Relaxed crystal structures

Dy2O3 (Ia-3), relaxed in r2SCAN+rVV10:
{"group": "Ia-3", "cell": {"a": 10.568}, "sites": [["Dy", "8a", 0, 0, 0], ["Dy", "24d", 0.2824, 0, 0.25], ["O", "48e", 0.0985, 0.1412, 0.6295]]}

Ca3N2 (Ia-3), relaxed in r2SCAN+rVV10:
{"group": "Ia-3", "cell": {"a": 11.368}, "sites": [["Ca", "48e", 0.096, 0.1399, 0.6325], ["N", "8a", 0, 0, 0], ["N", "24d", 0.2894, 0, 0.25]]}

Be3N2 (Ia-3), relaxed in r2SCAN+rVV10:
{"group": "Ia-3", "cell": {"a": 8.106}, "sites": [["Be", "48e", 0.1043, 0.1362, 0.6302], ["N", "8a", 0, 0, 0], ["N", "24d", 0.2709, 0, 0.25]]}

Sc2O3 (Ia-3), relaxed in r2SCAN+rVV10:
{"group": "Ia-3", "cell": {"a": 9.814}, "sites": [["Sc", "8a", 0, 0, 0], ["Sc", "24d", 0.2859, 0, 0.25], ["O", "48e", 0.0954, 0.1417, 0.6311]]}

Pm2O3 (Ia-3), relaxed in r2SCAN+rVV10:
{"group": "Ia-3", "cell": {"a": 11}, "sites": [["Pm", "8a", 0, 0, 0], ["Pm", "24d", 0.2809, 0, 0.25], ["O", "48e", 0.1, 0.1409, 0.6286]]}

Mg3N2 (Ia-3), relaxed in r2SCAN+rVV10:
{"group": "Ia-3", "cell": {"a": 9.916}, "sites": [["Mg", "48e", 0.0977, 0.1391, 0.6322], ["N", "8a", 0, 0, 0], ["N", "24d", 0.2809, 0, 0.25]]}

Sr3N2 (Ia-3), relaxed in r2SCAN+rVV10:
{"group": "Ia-3", "cell": {"a": 12.208}, "sites": [["Sr", "48e", 0.0948, 0.1399, 0.633], ["N", "8a", 0, 0, 0], ["N", "24d", 0.2933, 0, 0.25]]}

Tl2O3 (Ia-3), relaxed in r2SCAN+rVV10:
{"group": "Ia-3", "cell": {"a": 10.564}, "sites": [["Tl", "8a", 0, 0, 0], ["Tl", "24d", 0.2829, 0, 0.25], ["O", "48e", 0.0959, 0.1391, 0.6325]]}
